Relaxed structures: Fm-3m TiN(100) on R-3 ZnSnF6(11-20)

9 cells of TiN(100) on 2 of ZnSnF6(11-20), with [011] along [1-100]; the film is strained by +3.9% and −3.5% in the plane and +0.1% along its normal. The learned potential PET-MAD placed the film on the substrate, for up to three pairs of terminations. DFT then relaxed up to 6 Å on each side of the interface, with the rest of the substrate held and the rest of the film rigid, and the same atoms of each slab alone.

The interface (96 F, 54 N, 16 Sn, 54 Ti and 16 Zn atoms), relaxed in r2SCAN+rVV10:
236
Lattice="-4.5582 7.3637 0 -6.4113 -7.3637 0 0 0 46.08" pbc="T T F"
F -9.255 -0.259 6.523
F -3.771 -0.259 6.523
F -6.532 -0.598 7.407
F -1.047 -0.598 7.407
F -7.996 1.997 7.587
F -2.511 1.997 7.587
Sn -8.211 -0.006 8.085
Sn -2.726 -0.006 8.085
Zn -8.581 -3.807 8.56
Zn -7.654 3.557 8.56
F -8.582 -1.947 8.735
F -3.097 -1.947 8.735
F -6.77 -4.199 9.168
F -9.8 0.506 9.188
F -4.315 0.506 9.188
F -5.843 3.164 9.168
F -7.216 0.467 9.787
F -1.732 0.467 9.787
F -4.206 -4.26 10.1
F -5.679 -1.906 10.1
F -3.279 3.103 10.1
F -4.752 5.457 10.1
Zn -5.497 0.005 10.709
Zn -0.013 0.005 10.709
Sn -5.925 -3.684 10.898
Sn -4.998 3.679 10.898
F -6.226 -5.516 11.542
F -5.299 1.848 11.542
F -7.672 -3.149 11.651
F -9.296 -0.524 11.739
F -3.811 -0.524 11.739
F -6.745 4.214 11.651
F -6.57 -0.526 12.38
F -1.085 -0.526 12.38
F -4.956 -3.133 12.514
F -4.029 4.231 12.514
F -8.002 1.823 12.584
F -2.517 1.823 12.584
Zn -3.206 -3.682 13.323
Sn -8.227 0 13.323
Sn -2.742 0 13.323
Zn -2.279 3.682 13.323
F -8.452 -1.823 14.062
F -2.968 -1.823 14.062
F -6.966 -4.223 14.214
F -9.919 0.547 14.193
F -4.434 0.547 14.193
F -6.04 3.14 14.214
F -7.209 0.542 14.932
F -1.724 0.542 14.932
F -4.256 -4.229 14.953
F -3.329 3.135 14.953
F -5.723 -1.859 15.084
F -4.796 5.504 15.084
Sn -5.948 -3.682 15.823
Zn -5.485 0 15.823
Zn 0 0 15.823
Sn -5.021 3.682 15.823
F -6.173 -5.504 16.562
F -5.247 1.859 16.562
F -7.64 -3.135 16.693
F -9.245 -0.542 16.714
F -3.761 -0.542 16.714
F -6.714 4.229 16.693
F -4.93 -3.14 17.432
F -4.003 4.224 17.432
F -6.535 -0.547 17.453
F -1.05 -0.547 17.453
F -8.002 1.823 17.584
F -2.517 1.823 17.584
Zn -3.206 -3.682 18.323
Sn -8.227 0 18.323
Sn -2.742 0 18.323
Zn -2.279 3.682 18.323
F -8.452 -1.823 19.062
F -2.968 -1.823 19.062
F -6.966 -4.223 19.214
F -9.919 0.547 19.193
F -4.434 0.547 19.193
F -6.04 3.14 19.214
F -7.209 0.542 19.932
F -1.724 0.542 19.932
F -4.256 -4.229 19.953
F -3.329 3.135 19.953
F -5.723 -1.859 20.084
F -4.796 5.504 20.084
Sn -5.948 -3.682 20.823
Zn -5.485 0 20.823
Zn 0 0 20.823
Sn -5.021 3.682 20.823
F -5.253 1.864 21.532
F -6.203 -5.495 21.565
F -9.256 -0.597 21.645
F -6.708 4.288 21.639
F -7.62 -3.126 21.707
F -3.804 -0.424 21.925
F -4.924 -3.09 22.388
F -8.082 1.839 22.367
F -3.943 4.206 22.403
F -6.523 -0.492 22.455
F -1.082 -0.458 22.465
F -2.576 1.9 22.906
Sn -8.256 0.081 23.19
Zn -7.766 3.66 23.25
Zn -8.663 -3.54 23.358
Sn -2.698 0.023 23.501
F -8.397 -1.694 24.033
F -6.058 3.029 23.982
F -2.859 -1.845 24.132
F -9.93 0.549 24.136
F -7.313 -4.11 24.603
F -4.28 0.574 24.567
F -4.35 -4.25 24.757
F -7.32 0.66 24.825
F -4.37 5.178 24.901
F -5.71 -1.894 25.12
F -1.507 0.36 25.055
Zn -10.656 -0.427 25.697
Zn -5.802 -0.014 25.763
Sn -5.803 3.922 25.923
Sn -5.856 -3.696 26.073
F -9.356 0.24 26.992
F -6.281 1.614 27.026
F -3.615 -2.994 27.109
F -7.493 -2.125 27.069
F -3.831 3.45 27.051
F -5.388 6.147 27.109
F -4.686 -0.55 27.17
Ti -3.418 -3.016 28.995
Ti -7.586 -2.165 28.962
Ti -9.134 0.275 28.98
Ti -6.445 1.861 29.004
Ti -3.787 3.53 28.982
N -5.903 3.936 29.037
N -6.64 -6.673 29.087
Ti -6.078 -4.629 29.143
N -8.14 -4.242 29.063
N -5.509 -2.598 29.113
N -9.664 -1.781 29.081
N -2.838 -0.955 29.127
Ti -4.902 -0.572 29.088
N -7.025 -0.15 29.083
N -4.346 1.49 29.117
N -8.548 2.297 29.062
Ti -5.349 6.005 29.079
Ti -2.299 1.077 29.199
N -6.062 -4.644 31.137
N -3.419 -3.016 31.121
N -7.578 -2.184 31.117
N -4.936 -0.552 31.146
N -9.1 0.27 31.104
N -2.291 1.084 31.149
N -6.459 1.893 31.108
N -3.812 3.539 31.115
N -5.331 5.992 31.136
Ti -6.581 -6.701 31.176
Ti -8.164 -4.192 31.174
Ti -5.506 -2.594 31.174
Ti -9.654 -1.786 31.158
Ti -2.857 -1.004 31.192
Ti -7.052 -0.153 31.158
Ti -4.412 1.513 31.177
Ti -8.499 2.313 31.155
Ti -5.884 3.937 31.152
Ti -6.062 -4.639 33.227
Ti -3.425 -3.006 33.244
Ti -7.573 -2.193 33.247
Ti -4.929 -0.559 33.24
Ti -9.105 0.266 33.239
Ti -2.289 1.085 33.235
Ti -6.454 1.903 33.232
Ti -3.804 3.539 33.24
Ti -5.34 5.993 33.233
N -6.621 -6.69 33.291
N -8.143 -4.232 33.291
N -5.498 -2.597 33.293
N -9.661 -1.778 33.285
N -2.854 -0.964 33.299
N -7.019 -0.143 33.287
N -4.375 1.494 33.292
N -8.536 2.309 33.284
N -5.893 3.945 33.283
Ti -6.623 -6.689 35.385
N -6.059 -4.644 35.358
Ti -8.143 -4.235 35.385
N -3.415 -3.007 35.358
Ti -5.499 -2.598 35.385
N -7.578 -2.189 35.358
Ti -9.662 -1.78 35.385
Ti -2.856 -0.962 35.385
N -4.934 -0.553 35.358
Ti -7.019 -0.144 35.385
N -9.097 0.266 35.358
N -2.291 1.084 35.358
Ti -4.375 1.493 35.385
N -6.454 1.902 35.358
Ti -8.538 2.311 35.385
N -3.81 3.538 35.358
Ti -5.894 3.947 35.385
N -5.33 5.993 35.358
N -6.622 -6.691 37.484
Ti -6.061 -4.645 37.466
N -8.141 -4.236 37.484
Ti -3.418 -3.009 37.466
N -5.497 -2.6 37.484
Ti -7.581 -2.191 37.466
N -9.66 -1.781 37.484
N -2.854 -0.963 37.484
Ti -4.937 -0.555 37.466
N -7.017 -0.145 37.484
Ti -9.1 0.264 37.466
Ti -2.293 1.082 37.466
N -4.373 1.491 37.484
Ti -6.456 1.9 37.466
N -8.536 2.31 37.484
Ti -3.813 3.536 37.466
N -5.893 3.946 37.484
Ti -5.332 5.991 37.466
Ti -6.622 -6.692 39.462
Ti -8.141 -4.237 39.462
Ti -5.497 -2.601 39.462
Ti -9.66 -1.782 39.462
Ti -2.854 -0.964 39.462
Ti -7.017 -0.146 39.462
Ti -4.373 1.49 39.462
Ti -8.536 2.309 39.462
Ti -5.893 3.945 39.462
N -6.057 -4.643 39.638
N -3.414 -3.007 39.638
N -7.577 -2.189 39.638
N -4.933 -0.552 39.638
N -9.096 0.266 39.638
N -2.29 1.084 39.638
N -6.452 1.902 39.638
N -3.809 3.539 39.638
N -5.328 5.993 39.638

The strained slab of Fm-3m TiN(100) alone (54 N and 54 Ti atoms), relaxed in r2SCAN+rVV10:
108
Lattice="-4.5582 7.3637 0 -6.4113 -7.3637 0 0 0 24" pbc="T T F"
N -6.589 -6.644 6.69
N -8.108 -4.189 6.69
N -5.465 -2.553 6.69
N -9.628 -1.735 6.69
N -2.821 -0.917 6.69
N -6.984 -0.099 6.69
N -4.34 1.538 6.69
N -8.503 2.356 6.69
N -5.86 3.993 6.69
Ti -6.027 -4.599 6.857
Ti -3.383 -2.962 6.857
Ti -7.546 -2.144 6.857
Ti -4.902 -0.508 6.857
Ti -9.066 0.31 6.857
Ti -2.259 1.129 6.857
Ti -6.422 1.947 6.857
Ti -3.778 3.583 6.857
Ti -5.298 6.038 6.857
N -6.026 -4.598 8.829
N -3.383 -2.962 8.829
N -7.546 -2.144 8.829
N -4.902 -0.507 8.829
N -9.065 0.311 8.829
N -2.259 1.129 8.829
N -6.422 1.947 8.829
N -3.778 3.584 8.829
N -5.297 6.038 8.829
Ti -6.588 -6.643 8.871
Ti -8.108 -4.189 8.871
Ti -5.464 -2.553 8.871
Ti -9.627 -1.734 8.871
Ti -2.821 -0.916 8.871
Ti -6.984 -0.098 8.871
Ti -4.34 1.538 8.871
Ti -8.503 2.357 8.871
Ti -5.859 3.993 8.871
Ti -6.026 -4.598 10.921
Ti -3.383 -2.962 10.922
Ti -7.545 -2.143 10.921
Ti -4.902 -0.507 10.921
Ti -9.065 0.311 10.921
Ti -2.259 1.129 10.922
Ti -6.421 1.948 10.921
Ti -3.778 3.584 10.921
Ti -5.297 6.039 10.921
N -6.588 -6.643 10.977
N -8.108 -4.189 10.977
N -5.464 -2.552 10.977
N -9.627 -1.734 10.977
N -2.821 -0.916 10.977
N -6.984 -0.098 10.977
N -4.34 1.539 10.977
N -8.503 2.357 10.977
N -5.859 3.993 10.977
N -6.025 -4.597 13.042
N -3.381 -2.961 13.042
N -7.544 -2.143 13.042
N -4.901 -0.506 13.042
N -9.063 0.312 13.042
N -2.257 1.13 13.042
N -6.42 1.948 13.042
N -3.776 3.585 13.042
N -5.296 6.039 13.042
Ti -6.59 -6.643 13.069
Ti -8.109 -4.188 13.069
Ti -5.465 -2.552 13.069
Ti -9.628 -1.734 13.069
Ti -2.822 -0.915 13.069
Ti -6.985 -0.097 13.069
Ti -4.341 1.539 13.069
Ti -8.504 2.357 13.069
Ti -5.861 3.994 13.069
N -6.588 -6.644 15.168
Ti -6.027 -4.599 15.15
N -8.107 -4.19 15.168
Ti -3.384 -2.963 15.15
N -5.464 -2.553 15.168
Ti -7.547 -2.145 15.15
N -9.626 -1.735 15.168
N -2.82 -0.917 15.168
Ti -4.903 -0.508 15.15
N -6.983 -0.099 15.168
Ti -9.066 0.31 15.15
Ti -2.26 1.128 15.15
N -4.339 1.538 15.168
Ti -6.422 1.946 15.15
N -8.502 2.356 15.168
Ti -3.779 3.583 15.15
N -5.859 3.992 15.168
Ti -5.298 6.037 15.15
Ti -6.588 -6.645 17.146
Ti -8.107 -4.191 17.146
Ti -5.463 -2.554 17.146
Ti -9.626 -1.736 17.146
Ti -2.82 -0.918 17.146
Ti -6.983 -0.1 17.146
Ti -4.339 1.537 17.146
Ti -8.502 2.355 17.146
Ti -5.859 3.991 17.146
N -6.023 -4.597 17.322
N -3.38 -2.961 17.322
N -7.543 -2.142 17.322
N -4.899 -0.506 17.322
N -9.062 0.312 17.322
N -2.256 1.131 17.322
N -6.419 1.949 17.322
N -3.775 3.585 17.322
N -5.294 6.04 17.322
